Relaxed structures from a DFT study of the Σ15 (5-12)[11-2] symmetric tilt grain boundary in diamond-cubic Ge

They can include metastable forms and reference structures, such as a clean host or a free molecule. Learned potentials proposed many of the starting structures, and made any amorphous part.

One form of the boundary (Ge112), relaxed in r2SCAN:
112
Lattice="6.9525 0 0 0 12.6934 0 0 0 29.5039" pbc="T T T"
Ge 4.737 0.181 0.388
Ge 1.228 3.351 0.525
Ge 3.548 3.97 1.031
Ge 0.076 7.076 1.099
Ge 5.918 10.931 1.298
Ge 2.412 7.67 1.582
Ge 4.776 2.074 1.985
Ge 1.228 11.581 2.014
Ge 0.096 2.771 2.64
Ge 3.513 5.775 2.716
Ge 2.38 9.647 3.031
Ge 5.834 6.395 3.191
Ge 4.741 10.298 3.308
Ge 1.288 0.838 3.528
Ge 3.624 1.408 4.027
Ge 0.094 4.578 4.405
Ge 5.768 8.436 4.498
Ge 2.447 5.179 4.901
Ge 4.856 12.161 4.857
Ge 1.094 8.92 5.033
Ge 0.139 0.166 5.542
Ge 3.656 3.161 5.759
Ge 2.361 7.261 6.322
Ge 1.282 10.9 6.372
Ge 5.905 3.84 6.571
Ge 4.461 8.554 6.554
Ge 3.729 10.983 6.615
Ge 0.152 1.832 7.378
Ge 2.564 2.15 7.7
Ge 3.22 12.483 8.437
Ge 4.759 7.492 8.737
Ge 5.374 5.006 8.785
Ge 1.088 11.303 8.77
Ge 2.297 7.368 8.893
Ge 6.771 0.551 9.517
Ge 3.367 3.651 9.51
Ge 1.181 9.26 10.066
Ge 4.587 12.687 10.365
Ge 2.081 5.501 10.479
Ge 5.807 8.69 10.6
Ge 6.715 4.942 10.929
Ge 3.434 1.925 11.273
Ge 1.083 1.218 11.547
Ge 4.596 10.593 11.64
Ge 2.277 9.949 12.141
Ge 5.692 6.816 12.16
Ge 6.8 3.094 12.569
Ge 3.338 6.194 12.556
Ge 1.089 11.916 13.047
Ge 4.551 2.478 13.324
Ge 2.233 8.063 13.709
Ge 5.76 11.253 13.703
Ge 6.863 7.445 14.233
Ge 3.375 4.406 14.251
Ge 1.034 3.762 14.637
Ge 4.551 0.463 14.722
Ge 2.216 12.513 15.14
Ge 5.724 9.342 15.277
Ge 3.405 8.723 15.783
Ge 6.877 5.617 15.851
Ge 1.035 1.763 16.05
Ge 4.54 5.023 16.334
Ge 2.176 10.619 16.737
Ge 5.724 1.113 16.766
Ge 6.857 9.922 17.392
Ge 3.439 6.918 17.468
Ge 4.573 3.046 17.783
Ge 1.118 6.299 17.943
Ge 2.212 2.395 18.06
Ge 5.664 11.856 18.28
Ge 3.328 11.285 18.779
Ge 1.185 4.258 19.25
Ge 6.859 8.115 19.157
Ge 2.096 0.533 19.609
Ge 4.506 7.514 19.653
Ge 5.858 3.773 19.785
Ge 6.814 12.527 20.294
Ge 3.297 9.532 20.511
Ge 5.67 1.794 21.124
Ge 4.591 5.432 21.074
Ge 2.491 4.139 21.306
Ge 1.048 8.853 21.323
Ge 3.223 1.711 21.367
Ge 6.8 10.862 22.13
Ge 4.388 10.543 22.452
Ge 3.732 0.21 23.189
Ge 5.865 1.391 23.522
Ge 2.194 5.201 23.489
Ge 1.578 7.688 23.537
Ge 4.656 5.326 23.645
Ge 3.585 9.043 24.262
Ge 0.181 12.142 24.269
Ge 5.771 3.434 24.818
Ge 2.365 0.006 25.117
Ge 4.872 7.193 25.23
Ge 1.145 4.003 25.352
Ge 0.238 7.751 25.681
Ge 3.519 10.768 26.025
Ge 5.87 11.475 26.299
Ge 2.356 2.101 26.392
Ge 4.675 2.745 26.893
Ge 1.26 5.877 26.912
Ge 3.615 6.499 27.308
Ge 0.153 9.6 27.321
Ge 5.863 0.778 27.799
Ge 2.401 10.215 28.076
Ge 1.193 1.441 28.455
Ge 4.72 4.631 28.461
Ge 0.089 5.249 28.985
Ge 3.578 8.288 29.003
Ge 5.918 8.932 29.389
Ge 2.401 12.23 29.474

One form of the boundary (Ge112), relaxed in r2SCAN:
112
Lattice="6.9525 0 0 0 12.6934 0 0 0 29.4418" pbc="T T T"
Ge 2.275 12.492 0.066
Ge 4.61 0.439 0.483
Ge 1.095 3.747 0.556
Ge 3.446 4.365 0.921
Ge 6.909 7.427 0.988
Ge 2.289 8.03 1.488
Ge 5.815 11.231 1.513
Ge 4.615 2.446 1.882
Ge 1.147 11.893 2.153
Ge 6.862 3.082 2.614
Ge 3.401 6.157 2.63
Ge 2.337 9.922 3.048
Ge 5.745 6.808 3.065
Ge 1.152 1.214 3.624
Ge 4.649 10.567 3.581
Ge 3.508 1.88 3.938
Ge 6.761 4.913 4.266
Ge 5.852 8.673 4.647
Ge 2.13 5.45 4.706
Ge 4.638 12.642 4.887
Ge 1.244 9.247 5.122
Ge 6.873 0.539 5.65
Ge 3.411 3.598 5.694
Ge 2.344 7.339 6.264
Ge 5.408 4.974 6.397
Ge 1.239 11.306 6.412
Ge 4.802 7.434 6.497
Ge 3.36 12.397 6.902
Ge 2.607 2.112 7.533
Ge 0.171 1.84 7.8
Ge 4.63 10.858 8.341
Ge 0.217 10.83 8.519
Ge 5.918 3.85 8.612
Ge 4.404 8.413 8.703
Ge 2.24 7.277 8.817
Ge 3.65 3.204 9.439
Ge 0.02 0.244 9.672
Ge 1.024 9.054 10.012
Ge 2.399 5.214 10.274
Ge 4.744 12.226 10.358
Ge 5.759 8.43 10.73
Ge 0.063 4.588 10.789
Ge 3.522 1.46 11.173
Ge 1.223 0.859 11.658
Ge 4.693 10.326 11.859
Ge 5.804 6.395 12.02
Ge 2.313 9.717 12.061
Ge 0.023 2.782 12.542
Ge 3.465 5.81 12.453
Ge 4.708 2.098 13.2
Ge 1.165 11.607 13.16
Ge 2.345 7.727 13.533
Ge 5.855 10.951 13.876
Ge 3.483 4.003 14.141
Ge 0.036 7.091 14.091
Ge 1.169 3.367 14.653
Ge 4.678 0.202 14.787
Ge 2.342 12.254 15.204
Ge 5.858 8.946 15.277
Ge 3.507 8.328 15.642
Ge 0.044 5.266 15.709
Ge 1.138 1.462 16.234
Ge 4.664 4.664 16.209
Ge 2.337 10.247 16.603
Ge 5.805 0.8 16.874
Ge 0.09 9.611 17.335
Ge 3.551 6.536 17.351
Ge 4.616 2.771 17.769
Ge 1.208 5.886 17.786
Ge 2.304 2.126 18.302
Ge 5.801 11.48 18.345
Ge 3.445 10.814 18.659
Ge 0.191 7.781 18.987
Ge 1.1 4.02 19.368
Ge 4.822 7.243 19.427
Ge 2.314 0.051 19.608
Ge 5.708 3.446 19.843
Ge 3.542 9.095 20.415
Ge 0.079 12.154 20.371
Ge 4.608 5.354 20.985
Ge 5.713 1.388 21.133
Ge 1.544 7.719 21.118
Ge 2.15 5.26 21.218
Ge 3.592 0.296 21.623
Ge 4.345 10.582 22.254
Ge 6.782 10.854 22.521
Ge 2.322 1.835 23.062
Ge 6.735 1.863 23.24
Ge 1.035 8.844 23.333
Ge 2.548 4.28 23.424
Ge 4.713 5.416 23.538
Ge 3.302 9.489 24.16
Ge 6.932 12.449 24.393
Ge 5.929 3.639 24.733
Ge 4.553 7.479 24.995
Ge 2.209 0.467 25.079
Ge 1.193 4.264 25.451
Ge 6.89 8.105 25.51
Ge 3.43 11.234 25.894
Ge 5.73 11.834 26.379
Ge 2.26 2.368 26.58
Ge 1.148 6.299 26.741
Ge 4.639 2.976 26.782
Ge 3.487 6.883 27.174
Ge 6.929 9.911 27.263
Ge 5.788 1.087 27.88
Ge 2.244 10.595 27.921
Ge 4.607 4.967 28.254
Ge 1.097 1.743 28.597
Ge 6.916 5.603 28.812
Ge 3.469 8.69 28.862
Ge 5.784 9.327 29.374

One form of the boundary (Ge116), relaxed in r2SCAN:
116
Lattice="6.9525 0 0 0 12.6934 0 0 0 30.173" pbc="T T T"
Ge 5.036 1.079 0.188
Ge 1.593 4.258 0.23
Ge 3.874 4.972 0.832
Ge 0.343 8.012 0.873
Ge 6.133 11.844 1.281
Ge 2.666 8.625 1.36
Ge 1.555 12.471 1.499
Ge 5.075 3.036 1.679
Ge 0.433 3.623 2.267
Ge 3.872 6.8 2.584
Ge 2.599 10.641 2.735
Ge 1.625 1.635 3.031
Ge 6.224 7.433 3.082
Ge 4.883 11.142 3.318
Ge 3.881 2.319 3.631
Ge 0.47 5.43 3.971
Ge 5.062 0.455 4.614
Ge 6.146 9.456 4.605
Ge 0.528 0.491 4.838
Ge 2.75 6.029 4.754
Ge 1.269 10.757 4.803
Ge 3.932 3.954 5.441
Ge 6.343 4.284 5.833
Ge 0.612 2.203 6.51
Ge 4.296 0.599 6.902
Ge 2.131 9.836 6.889
Ge 2.586 7.35 6.971
Ge 5.646 9.428 7.107
Ge 2.864 2.562 7.192
Ge 3.958 11.069 7.747
Ge 6.168 5.407 7.97
Ge 4.75 7.378 8.123
Ge 6.166 1.429 8.27
Ge 0.472 10.182 8.571
Ge 1.281 6.394 8.879
Ge 5.477 3.494 9.367
Ge 3.141 2.932 9.594
Ge 6.651 12.233 9.708
Ge 4.304 11.579 10.128
Ge 0.642 8.385 10.193
Ge 1.936 4.752 10.629
Ge 5.26 7.777 10.582
Ge 3.131 0.896 11.025
Ge 6.667 4.033 11.358
Ge 4.166 9.671 11.649
Ge 0.863 0.222 11.723
Ge 5.402 5.926 12.241
Ge 1.881 9.033 12.231
Ge 3.1 5.299 12.728
Ge 6.626 2.099 12.816
Ge 4.249 1.523 13.14
Ge 0.744 10.972 13.222
Ge 5.364 10.306 13.693
Ge 1.93 7.145 13.818
Ge 3.117 3.409 14.312
Ge 6.564 6.558 14.329
Ge 4.197 12.257 14.594
Ge 0.812 2.768 14.877
Ge 5.359 8.436 15.316
Ge 1.917 11.615 15.275
Ge 3.079 7.721 15.919
Ge 6.609 4.682 15.96
Ge 0.82 0.85 16.368
Ge 4.286 4.069 16.447
Ge 5.397 0.223 16.586
Ge 1.878 9.658 16.766
Ge 6.519 9.071 17.354
Ge 3.081 5.894 17.67
Ge 4.354 2.052 17.822
Ge 5.328 11.059 18.118
Ge 0.728 5.261 18.169
Ge 2.07 1.551 18.405
Ge 3.071 10.374 18.718
Ge 6.483 7.263 19.058
Ge 0.807 3.238 19.692
Ge 1.89 12.238 19.701
Ge 4.203 6.664 19.841
Ge 5.684 1.937 19.889
Ge 6.425 12.203 19.924
Ge 3.02 8.739 20.527
Ge 0.61 8.409 20.92
Ge 6.34 10.49 21.597
Ge 4.822 2.857 21.975
Ge 2.656 12.094 21.989
Ge 4.367 5.344 22.058
Ge 1.306 3.266 22.193
Ge 4.089 10.131 22.278
Ge 2.995 1.625 22.834
Ge 0.785 7.287 23.056
Ge 2.202 5.315 23.21
Ge 0.787 11.264 23.357
Ge 6.481 2.511 23.658
Ge 5.672 6.299 23.966
Ge 1.476 9.199 24.453
Ge 3.811 9.762 24.681
Ge 0.302 0.46 24.795
Ge 2.648 1.114 25.214
Ge 6.311 4.309 25.279
Ge 1.692 4.916 25.668
Ge 5.016 7.942 25.715
Ge 3.822 11.798 26.112
Ge 0.286 8.66 26.445
Ge 2.787 3.022 26.736
Ge 6.09 12.471 26.809
Ge 5.071 3.66 27.318
Ge 1.551 6.767 27.328
Ge 3.853 7.394 27.815
Ge 0.326 10.595 27.902
Ge 2.703 11.17 28.227
Ge 6.209 1.721 28.308
Ge 1.589 2.387 28.78
Ge 5.022 5.549 28.905
Ge 0.389 6.135 29.415
Ge 3.836 9.285 29.399
Ge 2.756 0.437 29.68
Ge 6.14 9.925 29.964

One form of the boundary (Ge234), relaxed in r2SCAN:
234
Lattice="13.9049 0 0 6.9525 12.6934 0 0 0 30.7335" pbc="T T T"
Ge 19.271 10.923 0.027
Ge 8.822 1.415 0.056
Ge 4.197 2.056 0.458
Ge 7.708 5.23 0.484
Ge 11.135 2.045 0.623
Ge 14.606 5.218 0.561
Ge 6.518 8.979 0.995
Ge 10.023 5.831 1.072
Ge 16.923 5.801 1.101
Ge 13.484 9.036 1.156
Ge 5.388 0.138 1.425
Ge 8.837 9.667 1.51
Ge 12.296 0.132 1.613
Ge 15.799 9.66 1.656
Ge 0.715 0.798 2.008
Ge 7.654 0.791 2.128
Ge 4.219 3.908 2.073
Ge 11.147 3.931 2.223
Ge 6.547 4.576 2.515
Ge 10.058 7.789 2.501
Ge 13.45 4.629 2.692
Ge 16.874 7.689 2.708
Ge 8.855 11.609 3.029
Ge 5.325 8.285 3.058
Ge 15.759 11.584 3.182
Ge 12.316 8.408 3.268
Ge 11.23 12.21 3.481
Ge 14.623 2.681 3.582
Ge 7.697 2.746 3.665
Ge 18.052 12.233 3.708
Ge 3.045 3.229 4.109
Ge 6.596 6.426 4.075
Ge 10.003 3.277 4.351
Ge 13.372 6.465 4.425
Ge 8.957 7.105 4.501
Ge 19.165 10.227 4.528
Ge 12.332 10.405 4.746
Ge 15.692 7.087 4.871
Ge 7.522 10.88 4.956
Ge 4.379 1.39 5.056
Ge 14.653 11.032 5.303
Ge 11.17 1.331 5.459
Ge 13.504 2.047 5.658
Ge 2.978 5.064 5.71
Ge 6.608 2.217 5.786
Ge 9.973 5.28 5.824
Ge 8.848 9.101 5.865
Ge 5.294 5.719 6.033
Ge 0.771 0.073 6.439
Ge 15.717 9.08 6.425
Ge 18.105 9.553 6.616
Ge 12.263 5.785 6.679
Ge 10.813 10.394 6.688
Ge 3.223 0.156 6.769
Ge 7.782 0.296 6.856
Ge 13.519 3.761 7.454
Ge 5.341 7.628 7.495
Ge 6.42 4.108 7.644
Ge 7.711 7.964 7.64
Ge 10.11 0.553 7.725
Ge 8.446 5.534 7.737
Ge 15.936 4.072 7.77
Ge 2.63 1.694 8.542
Ge 6.132 0.107 8.602
Ge 17.675 10.901 8.566
Ge 0.505 0.483 8.836
Ge 11.78 6.968 8.943
Ge 10.995 9.393 8.914
Ge 15.593 9.538 8.974
Ge 5.072 6.002 9.307
Ge 13.051 2.388 9.527
Ge 8.604 9.236 9.482
Ge 6.217 2.393 9.615
Ge 16.639 5.443 9.712
Ge 9.773 5.702 9.752
Ge 10.731 1.747 9.951
Ge 14.253 11.276 10.144
Ge 7.474 11.246 10.307
Ge 3.982 1.95 10.484
Ge 15.569 7.545 10.528
Ge 19.012 10.74 10.653
Ge 12.021 10.576 10.807
Ge 13.203 6.931 11.027
Ge 8.546 7.401 11.014
Ge 9.727 3.683 11.137
Ge 6.22 6.759 11.346
Ge 2.676 3.736 11.45
Ge 14.242 3.03 11.666
Ge 7.396 3.097 11.665
Ge 17.812 12.625 11.672
Ge 10.877 12.549 11.787
Ge 5.035 8.763 12.188
Ge 15.501 11.925 12.184
Ge 12.031 8.694 12.34
Ge 8.577 11.929 12.366
Ge 13.159 5 12.635
Ge 16.641 8.103 12.711
Ge 6.2 4.883 12.886
Ge 9.742 8.09 12.966
Ge 7.385 1.165 13.22
Ge 10.87 4.322 13.244
Ge 14.309 1.157 13.296
Ge 3.882 4.331 13.46
Ge 11.994 0.519 13.775
Ge 15.499 10.022 13.754
Ge 5.094 0.494 13.856
Ge 8.579 10.021 13.917
Ge 6.244 9.362 14.302
Ge 9.685 6.165 14.409
Ge 16.655 6.269 14.392
Ge 13.199 9.387 14.354
Ge 10.863 2.425 14.809
Ge 14.314 5.599 14.76
Ge 3.912 2.387 14.937
Ge 7.378 5.535 14.939
Ge 8.525 1.817 15.313
Ge 18.97 11.276 15.301
Ge 1.586 1.771 15.394
Ge 12.035 11.278 15.423
Ge 16.661 10.637 15.825
Ge 6.252 7.475 15.928
Ge 13.149 7.463 15.851
Ge 9.722 10.648 15.989
Ge 14.34 3.714 16.362
Ge 10.834 6.862 16.439
Ge 7.374 3.658 16.523
Ge 3.935 6.892 16.468
Ge 15.47 12.556 16.792
Ge 12.021 3.026 16.877
Ge 5.058 3.033 17.023
Ge 8.562 12.562 16.98
Ge 16.639 8.786 17.44
Ge 20.143 11.896 17.375
Ge 13.203 11.902 17.494
Ge 9.711 8.763 17.589
Ge 10.799 4.904 17.867
Ge 14.31 8.117 17.882
Ge 3.983 5.004 18.075
Ge 7.407 8.064 18.059
Ge 12.002 1.085 18.396
Ge 15.532 4.409 18.424
Ge 5.098 1.11 18.549
Ge 8.541 4.286 18.634
Ge 9.628 0.484 18.848
Ge 6.235 10.013 18.949
Ge 13.16 9.947 19.032
Ge 2.806 0.46 19.075
Ge 14.261 6.267 19.442
Ge 17.813 9.464 19.476
Ge 10.854 9.416 19.718
Ge 7.485 6.229 19.792
Ge 1.692 2.467 19.895
Ge 11.901 5.588 19.868
Ge 8.525 2.288 20.112
Ge 5.166 5.607 20.238
Ge 13.336 1.814 20.322
Ge 16.478 11.303 20.423
Ge 6.204 1.662 20.67
Ge 9.688 11.363 20.826
Ge 7.353 10.646 21.025
Ge 17.879 7.629 21.076
Ge 12.009 3.592 21.232
Ge 10.885 7.413 21.191
Ge 14.249 10.476 21.152
Ge 15.564 6.974 21.399
Ge 5.14 3.613 21.792
Ge 20.086 12.621 21.806
Ge 2.753 3.14 21.983
Ge 8.595 6.909 22.045
Ge 10.045 2.3 22.055
Ge 17.634 12.537 22.136
Ge 13.075 12.397 22.223
Ge 7.338 8.933 22.821
Ge 15.517 5.065 22.862
Ge 13.147 4.73 23.007
Ge 14.437 8.585 23.011
Ge 12.411 7.16 23.104
Ge 4.922 8.622 23.137
Ge 10.748 12.14 23.091
Ge 3.182 1.793 23.933
Ge 18.227 11 23.909
Ge 14.726 12.586 23.969
Ge 20.352 12.211 24.203
Ge 5.264 3.156 24.341
Ge 9.862 3.301 24.281
Ge 9.078 5.726 24.309
Ge 15.785 6.691 24.673
Ge 12.253 3.458 24.849
Ge 7.807 10.305 24.894
Ge 14.641 10.3 24.982
Ge 11.085 6.991 25.119
Ge 4.218 7.25 25.079
Ge 10.127 10.947 25.318
Ge 6.605 1.417 25.511
Ge 13.384 1.448 25.673
Ge 5.289 5.149 25.894
Ge 16.875 10.743 25.85
Ge 1.846 1.954 26.02
Ge 8.837 2.118 26.174
Ge 12.312 5.292 26.381
Ge 7.655 5.763 26.394
Ge 11.13 9.01 26.504
Ge 14.637 5.934 26.713
Ge 18.181 8.958 26.817
Ge 3.046 0.068 27.039
Ge 13.462 9.596 27.032
Ge 6.615 9.664 27.033
Ge 9.98 0.144 27.154
Ge 5.357 0.769 27.551
Ge 15.823 3.93 27.555
Ge 12.28 0.764 27.732
Ge 8.826 3.999 27.706
Ge 7.698 7.694 28.002
Ge 4.217 4.59 28.078
Ge 11.116 4.603 28.333
Ge 14.657 7.811 28.252
Ge 9.987 8.371 28.611
Ge 13.473 11.529 28.587
Ge 6.548 11.536 28.663
Ge 16.975 8.363 28.827
Ge 5.358 2.672 29.121
Ge 8.864 12.174 29.142
Ge 15.764 12.199 29.223
Ge 12.279 2.673 29.283
Ge 7.658 3.306 29.72
Ge 14.614 3.331 29.668
Ge 4.203 6.425 29.759
Ge 11.172 6.529 29.776
Ge 6.543 7.095 30.127
Ge 9.994 10.269 30.176
Ge 13.48 7.159 30.306
Ge 16.945 10.307 30.304
Ge 1.888 1.418 30.668
Ge 12.333 10.876 30.679

The cleaved cell (Ge112), relaxed in r2SCAN:
112
Lattice="6.9525 0 0 0 12.6934 0 0 0 42.5039" pbc="T T F"
Ge 6.591 2.524 6.802
Ge 3.238 12.672 6.963
Ge 2.026 2.197 7.324
Ge 2.165 7.226 7.789
Ge 1.379 11.583 8.084
Ge 5.6 4.601 8.173
Ge 4.588 7.023 8.191
Ge 6.755 0.678 8.669
Ge 3.386 3.65 8.788
Ge 1.285 9.277 9.066
Ge 4.436 12.623 9.21
Ge 5.86 8.662 9.615
Ge 2.206 5.583 9.727
Ge 6.818 4.975 10.272
Ge 3.404 1.799 10.406
Ge 4.598 10.582 10.644
Ge 1.06 1.157 10.799
Ge 2.288 9.96 11.24
Ge 5.752 6.88 11.362
Ge 6.852 3.085 11.818
Ge 3.408 6.214 11.796
Ge 1.107 11.874 12.253
Ge 4.563 2.438 12.447
Ge 5.746 11.235 12.783
Ge 2.268 8.096 12.875
Ge 3.41 4.376 13.423
Ge 6.908 7.495 13.432
Ge 4.574 0.445 13.868
Ge 1.074 3.746 13.868
Ge 2.241 12.498 14.333
Ge 5.736 9.378 14.439
Ge 6.903 5.631 15.024
Ge 3.429 8.745 14.957
Ge 1.069 1.748 15.257
Ge 4.573 5.003 15.504
Ge 5.745 1.098 15.927
Ge 2.205 10.625 15.939
Ge 3.459 6.912 16.619
Ge 6.873 9.943 16.563
Ge 4.604 3.036 16.959
Ge 1.139 6.306 17.118
Ge 2.244 2.39 17.258
Ge 5.685 11.865 17.465
Ge 3.353 11.29 17.977
Ge 6.874 8.124 18.324
Ge 1.212 4.264 18.429
Ge 2.125 0.537 18.81
Ge 4.525 7.509 18.814
Ge 5.887 3.769 18.962
Ge 6.837 12.535 19.478
Ge 3.32 9.523 19.69
Ge 4.614 5.433 20.244
Ge 5.696 1.8 20.31
Ge 2.51 4.15 20.489
Ge 1.066 8.856 20.5
Ge 3.249 1.723 20.56
Ge 6.822 10.864 21.309
Ge 4.412 10.532 21.63
Ge 3.761 0.202 22.362
Ge 5.891 1.388 22.706
Ge 2.212 5.221 22.668
Ge 1.588 7.704 22.727
Ge 4.676 5.332 22.825
Ge 3.603 9.048 23.449
Ge 0.204 12.138 23.454
Ge 5.796 3.436 23.993
Ge 2.393 0.005 24.283
Ge 4.886 7.194 24.418
Ge 1.167 4.018 24.528
Ge 0.247 7.76 24.876
Ge 3.538 10.774 25.209
Ge 2.388 2.106 25.533
Ge 5.89 11.476 25.49
Ge 4.7 2.746 26.067
Ge 1.275 5.886 26.1
Ge 3.631 6.503 26.499
Ge 0.161 9.603 26.532
Ge 5.887 0.78 26.985
Ge 2.415 10.222 27.257
Ge 1.231 1.447 27.582
Ge 4.744 4.627 27.637
Ge 0.108 5.259 28.175
Ge 3.598 8.299 28.189
Ge 5.93 8.936 28.617
Ge 2.408 12.244 28.636
Ge 4.739 0.168 29.074
Ge 1.266 3.341 29.149
Ge 3.578 3.983 29.711
Ge 0.107 7.078 29.821
Ge 5.921 10.934 30.035
Ge 2.444 7.694 30.277
Ge 4.739 2.05 30.68
Ge 1.237 11.592 30.679
Ge 0.105 2.708 31.199
Ge 3.598 5.813 31.376
Ge 2.405 9.688 31.699
Ge 5.939 6.402 31.962
Ge 4.762 10.326 32.095
Ge 1.131 0.768 32.254
Ge 3.463 1.361 32.714
Ge 0.138 4.402 32.985
Ge 5.866 8.485 33.347
Ge 2.496 5.209 33.523
Ge 4.719 12.195 33.7
Ge 1.325 9.22 33.881
Ge 4.089 3.334 34.004
Ge 6.893 0.506 34.4
Ge 3.99 8.57 34.988
Ge 6.285 3.066 35.07
Ge 2.095 7.095 35.204
Ge 3.197 10.946 35.211
Ge 0.799 11.098 35.702

The cleaved cell (Ge112, net moment 0.5 μB), relaxed in r2SCAN:
112
Lattice="6.9525 0 0 0 12.6934 0 0 0 42.5039" pbc="T T F"
Ge 1.572 2.223 6.721
Ge 2.992 0.135 7.159
Ge 1.935 7.243 7.567
Ge 1.288 11.382 7.892
Ge 4.314 7.261 8.106
Ge 5.061 4.927 8.292
Ge 0.164 0.778 8.407
Ge 3.064 3.488 8.463
Ge 1.17 9.19 8.945
Ge 4.657 0.029 8.988
Ge 2.19 5.6 9.503
Ge 5.746 8.706 9.535
Ge 6.745 4.962 10.067
Ge 3.479 1.822 10.203
Ge 4.58 10.689 10.468
Ge 1.139 1.159 10.643
Ge 2.269 9.987 11.051
Ge 5.695 6.887 11.213
Ge 6.883 3.075 11.633
Ge 3.355 6.214 11.631
Ge 1.094 11.889 12.087
Ge 4.587 2.456 12.26
Ge 5.727 11.264 12.621
Ge 2.261 8.128 12.698
Ge 3.415 4.376 13.249
Ge 6.9 7.502 13.261
Ge 4.567 0.469 13.697
Ge 1.079 3.761 13.69
Ge 2.238 12.503 14.162
Ge 5.723 9.389 14.262
Ge 3.424 8.747 14.79
Ge 6.92 5.646 14.858
Ge 1.064 1.756 15.076
Ge 4.585 5.015 15.325
Ge 5.741 1.112 15.753
Ge 2.206 10.632 15.768
Ge 6.873 9.948 16.384
Ge 3.47 6.918 16.45
Ge 4.607 3.051 16.784
Ge 1.151 6.311 16.953
Ge 2.246 2.4 17.076
Ge 5.686 11.874 17.285
Ge 3.358 11.295 17.804
Ge 6.883 8.131 18.15
Ge 1.219 4.268 18.259
Ge 2.13 0.545 18.629
Ge 4.535 7.514 18.644
Ge 5.893 3.779 18.786
Ge 6.843 12.54 19.296
Ge 3.331 9.53 19.516
Ge 5.701 1.806 20.128
Ge 4.626 5.44 20.074
Ge 2.522 4.155 20.314
Ge 1.077 8.862 20.325
Ge 3.256 1.727 20.382
Ge 6.832 10.871 21.13
Ge 4.423 10.538 21.456
Ge 3.769 0.209 22.187
Ge 5.899 1.396 22.524
Ge 2.221 5.223 22.495
Ge 1.6 7.707 22.555
Ge 4.685 5.332 22.653
Ge 3.619 9.048 23.272
Ge 0.213 12.148 23.272
Ge 5.805 3.435 23.822
Ge 2.4 0.011 24.109
Ge 4.9 7.193 24.245
Ge 1.178 4.015 24.353
Ge 0.261 7.757 24.709
Ge 3.548 10.778 25.026
Ge 5.898 11.488 25.306
Ge 2.396 2.107 25.37
Ge 4.712 2.741 25.899
Ge 1.292 5.877 25.928
Ge 3.648 6.499 26.326
Ge 0.169 9.621 26.346
Ge 5.894 0.773 26.823
Ge 2.427 10.222 27.072
Ge 1.238 1.443 27.423
Ge 4.759 4.62 27.467
Ge 0.127 5.247 28.004
Ge 3.602 8.302 28.007
Ge 5.929 8.961 28.423
Ge 2.428 12.237 28.456
Ge 4.752 0.173 28.924
Ge 1.277 3.325 29.008
Ge 3.594 3.968 29.539
Ge 0.11 7.109 29.594
Ge 5.934 10.938 29.882
Ge 2.446 7.699 30.093
Ge 4.771 2.05 30.534
Ge 1.27 11.571 30.499
Ge 0.131 2.688 31.089
Ge 3.553 5.802 31.182
Ge 2.443 9.681 31.539
Ge 5.884 6.451 31.68
Ge 4.799 10.337 31.974
Ge 1.269 0.743 32.074
Ge 3.58 1.405 32.597
Ge 0.092 4.542 32.741
Ge 5.927 8.447 33.132
Ge 2.459 5.175 33.304
Ge 4.833 12.226 33.601
Ge 1.357 9.108 33.689
Ge 0.219 0.223 34.238
Ge 3.306 3.101 34.393
Ge 5.932 3.274 34.586
Ge 4.089 8.47 34.758
Ge 2.154 7.045 34.965
Ge 3.373 10.846 35.053
Ge 0.995 10.863 35.521
Ge 0.882 2.189 35.783
